Relaxed point defects in HgTe (P3221)

Each is one defect in a periodic cell, named by the atoms that it adds and removes. Nearby atoms may have rearranged, and its site needn't be the most stable one. Unless it was free, the lattice is the bulk crystal's, which may come from another functional.

One Te vacancy (Hg27Te26, charge +2), relaxed in r2SCAN:
53
Lattice="7.0128 -4.0489 -10.3877 0 8.0977 -10.3877 7.0128 4.0489 10.3877" pbc="T T T"
Hg 6.336 5.301 -17.417
Te 5.86 2.082 -15.57
Hg 8.73 4.003 -13.941
Te 6.218 5.999 -12.287
Te 8.175 2.042 -12.08
Te 10.628 6.056 -12.102
Hg 3.856 5.832 -10.835
Hg 8.572 -0.856 -10.671
Hg 10.784 2.87 -10.555
Hg 6.117 2.635 -10.351
Hg 8.583 6.776 -10.41
Te 6.911 0.08 -8.73
Te 9.262 4.111 -8.676
Te 11.625 8.102 -8.677
Te 4.541 4.131 -8.635
Te 6.952 8.097 -8.642
Hg 8.634 1.386 -7.058
Hg 6.261 5.514 -7.01
Hg 10.969 5.316 -6.946
Hg 8.59 9.379 -6.863
Hg 3.766 1.197 -6.786
Hg 1.566 5.067 -6.749
Te 8.322 -2.01 -5.347
Te 5.838 2.108 -5.262
Te 3.628 -2.006 -5.21
Te 1.188 2.061 -5.192
Te 10.53 2.091 -5.22
Te 8.197 6.11 -5.179
Te 3.524 6.16 -5.216
Te 6.208 10.192 -4.974
Hg 4.009 4.004 -3.561
Hg 10.875 7.987 -3.557
Hg 8.371 4.019 -3.458
Hg 12.956 4.043 -3.463
Hg 6.161 7.931 -3.498
Hg 1.689 0.046 -3.395
Hg 10.892 0.118 -3.359
Hg 6.115 0.157 -3.383
Te 3.534 2.011 -1.717
Te 8.192 1.962 -1.702
Te 12.87 1.967 -1.734
Te 5.838 5.963 -1.653
Te 10.552 6.021 -1.687
Te 8.348 10.135 -1.587
Hg 10.922 2.717 0.014
Hg 6.233 2.525 0.124
Hg 8.544 6.646 0.064
Hg 6.292 10.82 0.069
Te 9.249 4.015 1.716
Te 4.571 3.995 1.754
Te 6.925 8.052 1.769
Hg 6.207 5.401 3.465
Hg 3.857 2.275 3.951

One Te vacancy (Hg27Te26), relaxed in r2SCAN:
53
Lattice="7.0128 -4.0489 -10.3877 0 8.0977 -10.3877 7.0128 4.0489 10.3877" pbc="T T T"
Hg 6.283 5.376 -17.289
Te 5.826 2.182 -15.51
Hg 8.55 4.028 -13.892
Hg 3.989 4.275 -13.616
Te 10.747 6.015 -12.154
Te 8.205 2.073 -11.987
Te 5.953 6.113 -11.979
Hg 8.373 -0.982 -10.723
Hg 8.812 6.855 -10.445
Hg 13.179 6.926 -10.388
Hg 6.085 2.711 -10.348
Hg 3.668 6.538 -10.297
Te 6.905 0.104 -8.681
Te 9.351 4.102 -8.69
Te 7.172 8.108 -8.674
Te 4.57 4.168 -8.557
Te 11.591 8.2 -8.599
Hg 3.822 8.31 -8.014
Hg 8.728 1.358 -7.106
Hg 6.464 5.427 -7.066
Hg 10.917 5.353 -6.852
Hg 3.732 1.394 -6.709
Hg 1.486 5.096 -6.656
Hg 8.465 9.535 -6.686
Te 5.674 9.886 -5.5
Te 8.258 -1.959 -5.228
Te 10.583 2.022 -5.232
Te 1.146 2.092 -5.164
Te 8.283 6.125 -5.163
Te 3.55 -1.85 -5.089
Te 5.877 2.106 -5.145
Te 3.464 6.145 -5.132
Hg 11.066 -0.348 -3.907
Hg 6.034 8.027 -3.573
Hg 6.236 -0.09 -3.532
Hg 4.037 3.969 -3.508
Hg 8.441 3.996 -3.486
Hg 12.943 4.174 -3.377
Hg 1.847 0.12 -3.324
Te 8.295 1.959 -1.703
Te 12.825 2.038 -1.732
Te 5.955 6.037 -1.703
Te 3.511 1.99 -1.627
Te 10.556 6.13 -1.643
Te 8.322 10.237 -1.484
Hg 6.411 2.818 0.04
Hg 3.905 6.589 0.045
Hg 10.907 2.773 0.068
Hg 8.553 6.766 0.106
Te 4.633 3.986 1.709
Te 9.271 4.115 1.783
Te 6.896 8.13 1.799
Hg 6.207 5.43 3.429

One Te vacancy (Hg27Te26, charge +1, atomic moments summing to 0.6 μB), loosely relaxed in r2SCAN:
53
Lattice="7.0128 -4.0489 -10.3877 0 8.0977 -10.3877 7.0128 4.0489 10.3877" pbc="T T T"
Te 5.859 2.079 -15.577
Hg 8.967 4.136 -13.84
Te 6.218 5.961 -12.285
Te 8.152 2.043 -12.072
Te 10.624 6.056 -12.09
Hg 3.845 5.778 -10.857
Hg 8.607 -0.664 -10.827
Hg 10.761 2.826 -10.568
Hg 8.552 6.709 -10.372
Hg 6.131 2.614 -10.283
Te 6.908 0.019 -8.739
Te 9.254 4.091 -8.68
Te 11.607 8.07 -8.697
Te 4.525 4.123 -8.609
Te 6.9 8.096 -8.65
Hg 6.206 -2.546 -7.092
Hg 8.611 1.318 -7.046
Hg 10.977 5.374 -7.003
Hg 6.157 5.615 -6.952
Hg 8.518 9.416 -6.857
Hg 3.718 1.24 -6.767
Hg 1.616 4.872 -6.691
Te 8.3 -1.989 -5.372
Te 5.864 2.086 -5.281
Te 3.614 -2.007 -5.224
Te 1.182 2.07 -5.204
Te 10.528 2.091 -5.246
Te 3.533 6.134 -5.217
Te 8.217 6.119 -5.193
Hg 4.137 3.98 -3.581
Hg 10.896 7.953 -3.593
Hg 1.931 -0.012 -3.462
Hg 8.438 4.016 -3.47
Hg 6.21 7.91 -3.52
Hg 6.18 0.124 -3.407
Hg 12.845 4.056 -3.444
Hg 10.907 0.143 -3.34
Te 8.207 1.943 -1.715
Te 3.571 1.991 -1.732
Te 12.863 1.953 -1.736
Te 5.838 5.942 -1.664
Te 10.557 5.998 -1.696
Te 8.339 10.11 -1.605
Hg 6.177 2.528 0.046
Hg 10.908 2.635 0.045
Hg 6.253 10.742 0.045
Hg 8.539 6.611 0.052
Te 4.557 3.986 1.732
Te 9.24 4.001 1.714
Te 6.926 8.036 1.745
Hg 6.205 5.469 3.389
Hg 3.846 2.316 3.985
Te 6.208 2.117 5.432

Na in place of one Hg atom (Hg26NaTe27, charge -1), relaxed in r2SCAN+rVV10:
54
Lattice="6.8368 -3.9472 -10.2835 0 7.8945 -10.2835 6.8368 3.9472 10.2835" pbc="T T T"
Te 5.815 2.105 -15.406
Hg 6.159 0.005 -13.67
Hg 3.872 3.939 -13.733
Na 8.449 3.985 -13.683
Te 5.837 5.807 -12.028
Te 10.369 5.84 -11.969
Te 8.127 1.66 -11.941
Hg 8.28 -1.302 -10.319
Hg 10.507 2.461 -10.325
Hg 6.132 2.56 -10.337
Hg 3.763 6.432 -10.296
Hg 12.832 6.468 -10.289
Hg 8.323 6.429 -10.226
Te 6.568 0.014 -8.616
Te 4.466 3.942 -8.646
Te 8.989 3.959 -8.586
Te 2.161 7.908 -8.598
Te 6.677 7.909 -8.587
Te 11.283 7.916 -8.527
Hg 6.096 -2.486 -6.872
Hg 3.751 1.387 -6.871
Hg 1.516 5.36 -6.913
Hg 10.595 5.382 -6.861
Hg 8.272 1.164 -6.792
Hg 5.992 5.342 -6.834
Te 8.081 -1.645 -5.217
Te 10.301 2.119 -5.19
Te 5.756 2.155 -5.165
Te 3.512 6.042 -5.167
Te 8.062 6.063 -5.169
Te 3.491 -1.833 -5.149
Te 1.21 2.1 -5.14
Hg 1.589 -0.023 -3.434
Hg 6.151 0.042 -3.448
Hg 10.687 0.037 -3.433
Hg 3.859 3.934 -3.428
Hg 8.45 3.976 -3.418
Hg 6.132 7.9 -3.416
Te 3.501 1.838 -1.685
Te 12.602 1.812 -1.717
Te 8.066 1.859 -1.709
Te 5.791 5.789 -1.705
Te 10.349 5.804 -1.7
Te 8.082 9.74 -1.673
Hg 6.01 2.502 0.002
Hg 10.577 2.503 0.006
Hg 8.284 6.473 -0.013
Te 4.412 3.955 1.702
Te 8.958 3.959 1.689
Te 6.686 7.908 1.702
Hg 8.292 1.382 3.441
Hg 6.021 5.343 3.434
Hg 3.657 1.417 3.516
Te 5.772 2.111 5.147

Na in place of one Hg atom (Hg26NaTe27, charge +1), loosely relaxed in r2SCAN+rVV10:
54
Lattice="6.8368 -3.9472 -10.2835 0 7.8945 -10.2835 6.8368 3.9472 10.2835" pbc="T T T"
Hg 6.156 5.135 -17.301
Te 5.899 2.066 -15.281
Na 8.105 4.141 -13.862
Hg 6.166 -0.07 -13.58
Te 5.834 5.852 -12.084
Te 10.223 5.75 -12.04
Te 7.971 1.482 -11.394
Hg 5.931 3.043 -10.48
Hg 3.716 6.341 -10.334
Hg 8.293 6.637 -10.322
Te 7.217 0.182 -8.985
Te 11.225 7.795 -8.568
Te 6.634 7.925 -8.584
Te 4.366 4.041 -8.512
Te 9.039 4.105 -8.527
Te 2.226 7.792 -8.49
Hg 3.779 1.28 -6.874
Hg 8.253 1.804 -6.841
Hg 1.478 5.153 -6.766
Hg 6.003 5.421 -6.797
Hg 8.287 9.212 -6.834
Hg 10.547 5.484 -6.649
Te 7.95 -1.366 -5.626
Te 5.794 2.193 -5.302
Te 3.51 -1.876 -5.197
Te 1.258 2.051 -5.142
Te 10.428 2.133 -5.092
Te 8.029 6.084 -5.079
Te 3.382 6.089 -5.039
Hg 1.682 -0.115 -3.504
Hg 10.544 -0.08 -3.507
Hg 6.188 0.151 -3.463
Hg 8.505 3.907 -3.459
Hg 3.702 3.964 -3.377
Hg 10.584 7.907 -3.437
Hg 6.01 7.926 -3.349
Te 3.642 1.756 -1.81
Te 12.641 1.688 -1.679
Te 8.08 1.862 -1.689
Te 5.74 5.794 -1.667
Te 10.364 5.818 -1.695
Te 8.076 9.716 -1.679
Hg 1.416 1.842 -0.092
Hg 6.025 2.573 -0.014
Hg 10.741 2.608 0.029
Hg 8.282 6.45 -0.031
Hg 5.976 10.297 -0.006
Hg 3.876 6.583 0.171
Te 9.019 3.919 1.655
Te 4.425 3.957 1.715
Te 6.698 7.86 1.712
Hg 6.113 5.203 3.449
Hg 3.654 1.552 3.493
Te 5.765 2.101 5.169

One Te vacancy (Hg27Te26, charge +2), loosely relaxed in r2SCAN+rVV10:
53
Lattice="6.8368 -3.9472 -10.2835 0 7.8945 -10.2835 6.8368 3.9472 10.2835" pbc="T T T"
Te 5.77 2.088 -15.419
Hg 3.887 3.873 -13.773
Hg 8.585 3.95 -13.715
Te 6.05 5.739 -12.146
Te 7.996 1.882 -11.956
Te 10.356 5.82 -11.979
Hg 3.701 5.664 -10.665
Hg 8.386 -0.94 -10.543
Hg 10.5 2.688 -10.407
Hg 8.294 6.496 -10.26
Hg 5.93 2.462 -10.214
Hg 12.854 6.514 -10.205
Te 6.701 -0.011 -8.613
Te 8.947 3.984 -8.579
Te 6.655 7.907 -8.554
Te 11.178 7.89 -8.582
Te 4.381 3.989 -8.488
Hg 6.067 -2.649 -6.974
Hg 8.361 1.376 -6.939
Hg 6.058 5.441 -6.872
Hg 3.669 1.268 -6.752
Hg 10.62 5.268 -6.847
Hg 1.517 5.038 -6.705
Te 8.052 -1.918 -5.27
Te 1.186 2.125 -5.152
Te 5.78 2.099 -5.216
Te 10.313 2.097 -5.161
Te 3.497 6.111 -5.174
Te 3.544 -1.864 -5.148
Te 8.07 6.045 -5.117
Hg 4.009 3.93 -3.528
Hg 1.748 0.015 -3.448
Hg 6.064 0.098 -3.379
Hg 8.333 3.921 -3.425
Hg 12.784 3.939 -3.407
Hg 6.082 7.784 -3.443
Hg 10.767 0.078 -3.347
Te 8.068 1.832 -1.698
Te 12.626 1.842 -1.683
Te 3.529 1.868 -1.726
Te 10.33 5.805 -1.672
Te 5.754 5.762 -1.647
Te 8.081 9.851 -1.597
Hg 6.021 2.41 0.042
Hg 10.587 2.546 0
Hg 8.279 6.436 0.032
Te 4.4 3.936 1.672
Te 8.948 3.932 1.696
Te 6.691 7.909 1.712
Hg 8.323 1.364 3.445
Hg 5.992 5.387 3.407
Hg 3.7 2.233 3.838
Te 6.03 2.144 5.33

One Te vacancy (Hg27Te26), loosely relaxed in r2SCAN+rVV10:
53
Lattice="6.8368 -3.9472 -10.2835 0 7.8945 -10.2835 6.8368 3.9472 10.2835" pbc="T T T"
Hg 6.187 5.231 -17.138
Te 5.794 2.125 -15.355
Hg 8.441 4.028 -13.677
Hg 6.032 0.019 -13.638
Hg 3.983 3.989 -13.647
Te 5.964 5.866 -12.013
Te 8.101 1.909 -11.937
Te 10.364 5.877 -11.899
Hg 8.39 -1.139 -10.368
Hg 3.617 6.127 -10.402
Hg 5.99 2.507 -10.255
Hg 12.783 6.549 -10.199
Hg 8.342 6.617 -10.2
Hg 10.567 2.389 -10.104
Te 6.718 0.033 -8.561
Te 8.978 4.018 -8.532
Te 4.455 4.055 -8.523
Te 6.688 7.997 -8.5
Te 11.228 7.967 -8.47
Hg 2.941 8.258 -8.342
Hg 8.356 1.497 -6.899
Hg 6.111 5.505 -6.86
Hg 3.75 1.346 -6.77
Hg 1.566 5.229 -6.795
Hg 10.551 5.343 -6.72
Te 8.331 -1.948 -5.361
Te 3.553 -1.8 -5.078
Te 1.196 2.138 -5.12
Te 5.802 2.132 -5.142
Te 10.345 2.136 -5.117
Te 3.527 6.115 -5.139
Te 8.078 6.117 -5.041
Hg 6.404 -0.166 -3.716
Hg 10.908 -0.039 -3.491
Hg 3.938 3.958 -3.413
Hg 8.411 3.956 -3.402
Hg 6.022 7.967 -3.352
Te 3.516 1.822 -1.679
Te 8.082 1.854 -1.686
Te 12.628 1.863 -1.644
Te 5.777 5.857 -1.627
Te 10.352 5.86 -1.625
Te 8.066 9.879 -1.538
Hg 6.017 2.601 -0.056
Hg 10.535 2.527 0.015
Hg 8.267 6.49 0.05
Te 8.972 3.998 1.74
Te 4.424 3.86 1.779
Te 6.696 7.972 1.762
Hg 6.004 5.33 3.471
Hg 8.254 1.474 3.595
Te 5.712 2.084 5.161
Hg 8.276 3.83 6.709

One Te vacancy (Hg27Te26, charge -2), loosely relaxed in r2SCAN+rVV10:
53
Lattice="6.8368 -3.9472 -10.2835 0 7.8945 -10.2835 6.8368 3.9472 10.2835" pbc="T T T"
Te 5.855 2.179 -15.45
Hg 6.26 0.02 -13.793
Hg 8.49 4.05 -13.679
Hg 4.271 3.979 -13.632
Te 8.211 1.863 -12.031
Te 10.405 5.839 -12.003
Te 5.652 5.863 -11.843
Hg 8.11 -1.432 -10.387
Hg 6.046 2.446 -10.438
Hg 8.22 6.46 -10.428
Hg 12.935 6.729 -10.262
Hg 3.787 6.729 -9.298
Te 9.042 4.008 -8.591
Te 6.769 7.894 -8.553
Te 11.16 7.959 -8.577
Te 6.654 0.133 -8.535
Te 4.603 3.855 -8.533
Hg 1.522 8.335 -8.465
Hg 3.984 1.393 -6.962
Hg 1.815 5.225 -6.964
Hg 8.336 1.516 -6.865
Hg 5.902 -2.406 -6.84
Hg 6.201 5.26 -6.792
Hg 10.556 5.391 -6.752
Te 8.152 -1.883 -5.279
Te 5.609 9.783 -5.316
Te 3.633 6.12 -5.173
Te 3.526 -1.828 -5.074
Te 1.238 2.103 -5.127
Te 10.343 2.153 -5.092
Te 8.136 6.122 -5.056
Te 5.803 2.056 -4.979
Hg 10.907 -0.189 -3.721
Hg 6.29 -0.244 -3.52
Hg 1.671 -0.008 -3.403
Hg 3.979 3.962 -3.428
Hg 8.417 3.952 -3.398
Hg 6.322 8.197 -3.185
Te 8.045 1.856 -1.667
Te 12.57 1.933 -1.72
Te 10.398 5.791 -1.664
Te 5.857 5.883 -1.681
Te 3.51 1.871 -1.627
Te 8.193 9.854 -1.53
Hg 10.432 2.441 -0.015
Hg 8.306 6.47 -0.005
Hg 5.991 2.439 0.088
Hg 3.812 6.299 0.15
Te 6.796 7.993 1.748
Te 4.391 3.893 1.801
Te 8.977 3.994 1.779
Hg 6.055 5.275 3.467
Hg 8.17 1.633 3.562

One Te vacancy (Hg27Te26, charge -1, atomic moments summing to 0.6 μB), loosely relaxed in r2SCAN+rVV10:
53
Lattice="6.8368 -3.9472 -10.2835 0 7.8945 -10.2835 6.8368 3.9472 10.2835" pbc="T T T"
Te 5.796 2.127 -15.383
Hg 6.129 0.002 -13.688
Hg 8.448 4.044 -13.65
Hg 3.999 3.988 -13.643
Te 8.112 1.891 -11.953
Te 5.84 5.781 -11.998
Te 10.341 5.853 -11.957
Hg 8.338 -1.231 -10.359
Hg 5.986 2.5 -10.289
Hg 8.258 6.57 -10.308
Hg 12.879 6.63 -10.305
Hg 3.722 6.646 -10.032
Te 6.695 0.042 -8.562
Te 8.987 4.003 -8.566
Te 11.228 7.912 -8.562
Te 4.463 4.005 -8.533
Te 6.656 7.922 -8.537
Hg 2.589 8.595 -8.146
Hg 3.83 1.475 -6.898
Hg 8.339 1.506 -6.893
Hg 6.031 -2.606 -6.838
Hg 1.637 5.175 -6.801
Hg 6.119 5.363 -6.813
Hg 10.56 5.324 -6.746
Te 8.23 -1.943 -5.351
Te 3.534 -1.836 -5.132
Te 1.243 2.098 -5.094
Te 5.816 2.087 -5.085
Te 10.339 2.137 -5.104
Te 3.545 6.139 -5.139
Te 8.088 6.109 -5.056
Hg 6.335 -0.223 -3.65
Hg 10.944 -0.123 -3.604
Hg 3.954 3.976 -3.416
Hg 8.414 3.953 -3.392
Hg 6.127 8.053 -3.28
Te 3.542 1.833 -1.679
Te 8.072 1.845 -1.673
Te 12.634 1.863 -1.666
Te 10.366 5.822 -1.644
Te 5.813 5.857 -1.64
Te 8.152 9.793 -1.549
Hg 6.033 2.542 0.034
Hg 10.508 2.486 -0.018
Hg 3.741 6.307 0.15
Hg 8.29 6.435 0.06
Te 4.423 3.879 1.815
Te 8.994 3.976 1.752
Te 6.735 7.963 1.76
Hg 8.209 1.47 3.544
Hg 6.024 5.408 3.459
Te 5.656 1.989 5.055
Hg 8.406 3.851 6.825

One Te vacancy (Hg27Te26, charge +1, atomic moments summing to 0.6 μB), relaxed in r2SCAN+rVV10:
53
Lattice="6.8368 -3.9472 -10.2835 0 7.8945 -10.2835 6.8368 3.9472 10.2835" pbc="T T T"
Te 5.785 2.084 -15.415
Hg 3.908 3.86 -13.783
Hg 8.681 3.992 -13.697
Te 6.052 5.72 -12.15
Te 10.351 5.822 -11.958
Te 7.999 1.882 -11.948
Hg 3.693 5.652 -10.673
Hg 8.41 -0.833 -10.582
Hg 10.491 2.678 -10.394
Hg 5.933 2.447 -10.195
Hg 8.288 6.502 -10.233
Hg 12.811 6.461 -10.23
Te 6.668 -0.024 -8.606
Te 8.936 3.977 -8.557
Te 6.602 7.911 -8.562
Te 11.166 7.869 -8.587
Te 4.392 3.996 -8.485
Hg 5.974 -2.528 -6.97
Hg 8.332 1.353 -6.92
Hg 3.658 1.284 -6.753
Hg 10.622 5.29 -6.849
Hg 6.018 5.492 -6.827
Hg 1.524 4.918 -6.686
Te 8.061 -1.909 -5.302
Te 3.537 -1.885 -5.172
Te 1.198 2.147 -5.156
Te 5.776 2.106 -5.212
Te 10.309 2.092 -5.165
Te 3.483 6.121 -5.206
Te 8.086 6.063 -5.109
Hg 1.866 0.005 -3.469
Hg 4.011 3.932 -3.541
Hg 6.082 0.083 -3.391
Hg 8.388 3.929 -3.421
Hg 12.787 3.938 -3.39
Hg 6.069 7.769 -3.438
Hg 10.789 0.086 -3.333
Te 8.08 1.822 -1.706
Te 12.649 1.827 -1.674
Te 3.537 1.854 -1.717
Te 5.735 5.728 -1.655
Te 10.335 5.798 -1.668
Te 8.083 9.854 -1.596
Hg 5.992 2.42 -0.01
Hg 10.588 2.505 0.002
Hg 8.261 6.418 0.013
Te 4.406 3.932 1.678
Te 8.953 3.922 1.689
Te 6.66 7.884 1.685
Hg 8.289 1.355 3.434
Hg 5.981 5.439 3.398
Hg 3.72 2.254 3.866
Te 6.048 2.159 5.374

One interstitial Hg atom (Hg28Te27, charge +2), loosely relaxed in r2SCAN+rVV10:
55
Lattice="6.8368 -3.9472 -10.2835 0 7.8945 -10.2835 6.8368 3.9472 10.2835" pbc="T T T"
Hg 6.024 5.252 -17.146
Te 5.724 2.061 -15.417
Hg 8.358 3.914 -13.687
Te 8.028 1.783 -12
Te 5.727 5.716 -11.973
Te 10.386 5.696 -12.037
Hg 8.213 6.199 -10.422
Hg 5.974 2.446 -10.297
Hg 3.575 6.242 -10.272
Hg 12.775 6.447 -10.264
Hg 8.059 -1.543 -10.177
Hg 10.328 2.368 -10.185
Te 4.432 3.94 -8.555
Te 2.052 7.867 -8.58
Te 6.542 0.028 -8.505
Te 8.836 3.959 -8.505
Te 6.917 7.81 -8.522
Te 11.171 7.868 -8.548
Hg 8.323 1.268 -6.871
Hg 10.623 5.242 -6.903
Hg 1.482 5.256 -6.783
Hg 5.894 5.507 -6.793
Hg 3.675 9.132 -6.779
Hg 3.6 1.693 -6.683
Te 8.001 -1.875 -5.13
Te 3.496 -1.844 -5.133
Te 1.187 2.13 -5.103
Te 10.278 2.06 -5.133
Te 8.057 6.043 -5.127
Te 3.476 6.082 -5.124
Te 5.801 2.114 -5.038
Hg 6.433 7.914 -3.594
Hg 1.738 -0.055 -3.489
Hg 5.953 -0.113 -3.465
Hg 8.439 3.888 -3.464
Hg 10.598 7.813 -3.515
Hg 10.553 -0.031 -3.389
Hg 12.85 3.941 -3.371
Hg 4.378 4.063 -3.368
Te 12.624 1.765 -1.748
Te 3.289 1.991 -1.722
Te 10.3 5.79 -1.689
Te 7.996 9.755 -1.701
Te 7.989 1.907 -1.616
Te 5.655 6.011 -1.649
Hg 10.498 2.269 -0.068
Hg 6.732 3.824 -0.002
Hg 8.477 6.829 0.022
Hg 5.103 1.045 0.079
Te 4.47 3.976 1.663
Te 9.154 3.986 1.689
Te 6.681 7.907 1.737
Hg 8.115 1.928 3.424
Hg 5.962 5.366 3.506
Te 5.721 2.16 5.064

One interstitial Hg atom (Hg28Te27), loosely relaxed in r2SCAN+rVV10:
55
Lattice="6.8368 -3.9472 -10.2835 0 7.8945 -10.2835 6.8368 3.9472 10.2835" pbc="T T T"
Te 5.765 2.032 -15.447
Hg 8.413 3.915 -13.663
Te 10.439 5.69 -12.052
Te 8.034 1.783 -11.994
Te 5.704 5.785 -11.998
Hg 8.195 6.167 -10.521
Hg 8.161 -1.457 -10.354
Hg 5.962 2.485 -10.316
Hg 3.538 6.171 -10.281
Hg 10.427 2.393 -10.216
Hg 12.819 6.446 -10.224
Te 6.6 -0.033 -8.595
Te 4.412 3.94 -8.553
Te 8.855 3.936 -8.559
Te 2.053 7.904 -8.612
Te 7.073 7.711 -8.47
Te 11.194 7.863 -8.541
Hg 8.3 1.238 -6.885
Hg 10.615 5.238 -6.917
Hg 1.462 5.417 -6.861
Hg 5.988 -2.561 -6.83
Hg 5.996 5.391 -6.807
Hg 3.45 1.827 -6.64
Hg 3.54 9.103 -6.557
Te 5.835 2.132 -5.185
Te 3.523 6.178 -5.184
Te 3.517 -1.845 -5.103
Te 7.968 -1.835 -5.057
Te 10.24 2.057 -5.142
Te 8.074 5.972 -5.063
Te 1.117 2.12 -5.026
Hg 6.229 7.891 -3.649
Hg 10.673 -0.069 -3.463
Hg 4.104 4.004 -3.483
Hg 10.687 7.764 -3.537
Hg 8.319 3.788 -3.435
Hg 12.812 3.931 -3.351
Hg 1.9 0.004 -3.334
Hg 6.05 0.114 -3.32
Te 12.599 1.72 -1.741
Te 3.473 1.898 -1.718
Te 10.39 5.721 -1.72
Te 5.691 5.924 -1.707
Te 7.977 9.676 -1.693
Te 7.942 1.823 -1.574
Hg 8.311 6.878 -0.337
Hg 10.513 2.31 -0.031
Hg 6.697 3.741 0.091
Hg 4.868 1.118 0.696
Te 4.401 3.969 1.708
Te 9.13 4.027 1.677
Te 6.732 7.875 1.709
Hg 8.258 1.84 3.362
Hg 5.907 5.604 3.422
Te 5.791 2.181 5.006

One interstitial Hg atom (Hg28Te27, charge +1, atomic moments summing to 0.6 μB), loosely relaxed in r2SCAN+rVV10:
55
Lattice="6.8368 -3.9472 -10.2835 0 7.8945 -10.2835 6.8368 3.9472 10.2835" pbc="T T T"
Te 5.722 2.054 -15.417
Hg 8.344 3.91 -13.677
Te 8.024 1.764 -12.006
Te 5.734 5.74 -11.983
Te 10.383 5.693 -12.028
Hg 8.207 6.209 -10.412
Hg 5.959 2.443 -10.32
Hg 3.581 6.241 -10.269
Hg 8.086 -1.571 -10.169
Hg 10.357 2.36 -10.225
Hg 12.772 6.429 -10.235
Te 4.406 3.921 -8.576
Te 2.085 7.877 -8.562
Te 6.548 0.016 -8.521
Te 8.847 3.934 -8.535
Te 6.905 7.808 -8.509
Te 11.156 7.855 -8.531
Hg 6.016 -2.624 -6.87
Hg 8.338 1.272 -6.894
Hg 10.61 5.216 -6.891
Hg 1.453 5.254 -6.763
Hg 5.875 5.497 -6.807
Hg 3.611 1.689 -6.619
Te 7.998 -1.878 -5.125
Te 3.497 -1.827 -5.132
Te 1.13 2.108 -5.103
Te 10.284 2.061 -5.133
Te 8.059 5.992 -5.143
Te 3.478 6.089 -5.132
Te 5.849 2.156 -5.034
Hg 6.416 7.917 -3.634
Hg 1.715 -0.073 -3.478
Hg 10.589 7.827 -3.519
Hg 6.116 -0.058 -3.435
Hg 10.554 -0.013 -3.361
Hg 8.401 3.845 -3.446
Hg 12.833 3.921 -3.374
Hg 4.356 4.066 -3.373
Te 3.283 1.972 -1.763
Te 12.613 1.758 -1.722
Te 10.298 5.779 -1.718
Te 5.695 5.996 -1.666
Te 7.992 9.729 -1.673
Te 7.997 1.829 -1.616
Hg 10.486 2.272 -0.039
Hg 6.777 3.877 0.025
Hg 8.502 6.865 0.018
Hg 5.122 1.1 0.072
Te 4.384 3.927 1.656
Te 9.161 4.022 1.694
Te 6.663 7.885 1.747
Hg 8.13 1.924 3.404
Hg 3.648 1.405 3.496
Hg 5.926 5.328 3.465
Te 5.753 2.213 5.071

Hg in place of one Te atom (Hg28Te26, charge -4), relaxed in r2SCAN+rVV10:
54
Lattice="6.8368 -3.9472 -10.2835 0 7.8945 -10.2835 6.8368 3.9472 10.2835" pbc="T T T"
Te 5.732 2.106 -15.364
Hg 6.266 -0.076 -13.782
Hg 3.857 4.048 -13.56
Hg 8.139 4.081 -13.594
Te 5.987 5.692 -12.145
Te 10.392 5.781 -12.055
Te 8.037 1.848 -11.939
Hg 8.396 6.686 -10.389
Hg 6.01 2.594 -10.2
Hg 12.776 6.357 -10.241
Hg 4.02 7.012 -10.079
Te 6.638 0.129 -8.576
Te 8.963 4.026 -8.638
Te 4.317 4.136 -8.636
Hg 1.634 7.791 -8.571
Te 6.655 7.903 -8.64
Te 11.189 7.949 -8.571
Hg 4.028 1.593 -7.168
Hg 6.275 -2.631 -7.045
Hg 1.362 5.659 -6.954
Hg 4.022 8.596 -6.987
Hg 8.255 1.588 -6.89
Hg 10.535 5.399 -6.832
Hg 5.794 5.408 -6.646
Te 8.274 -1.866 -5.315
Te 10.343 2.14 -5.151
Te 3.554 -1.831 -5.114
Te 1.295 2.107 -5.133
Te 5.826 2.158 -5.111
Te 8.03 6.109 -5.15
Te 3.407 5.979 -5.007
Hg 6.242 -0.198 -3.731
Hg 10.864 -0.126 -3.651
Hg 3.773 3.812 -3.4
Hg 8.444 3.984 -3.439
Hg 6.332 8.115 -3.17
Te 3.524 1.756 -1.652
Te 12.59 1.824 -1.736
Te 8.058 1.866 -1.717
Te 5.76 5.818 -1.747
Te 10.308 5.821 -1.643
Te 8.213 9.784 -1.466
Hg 5.909 2.541 -0.11
Hg 10.523 2.603 -0.109
Hg 8.133 6.362 0.002
Hg 3.741 6.259 0.138
Hg 1.299 2.082 0.174
Te 9.017 3.976 1.75
Te 4.417 3.9 1.779
Te 6.583 7.827 1.753
Hg 8.506 1.288 3.286
Hg 6.057 5.374 3.444
Te 6.03 2.201 5.213
Hg 8.221 3.714 6.679
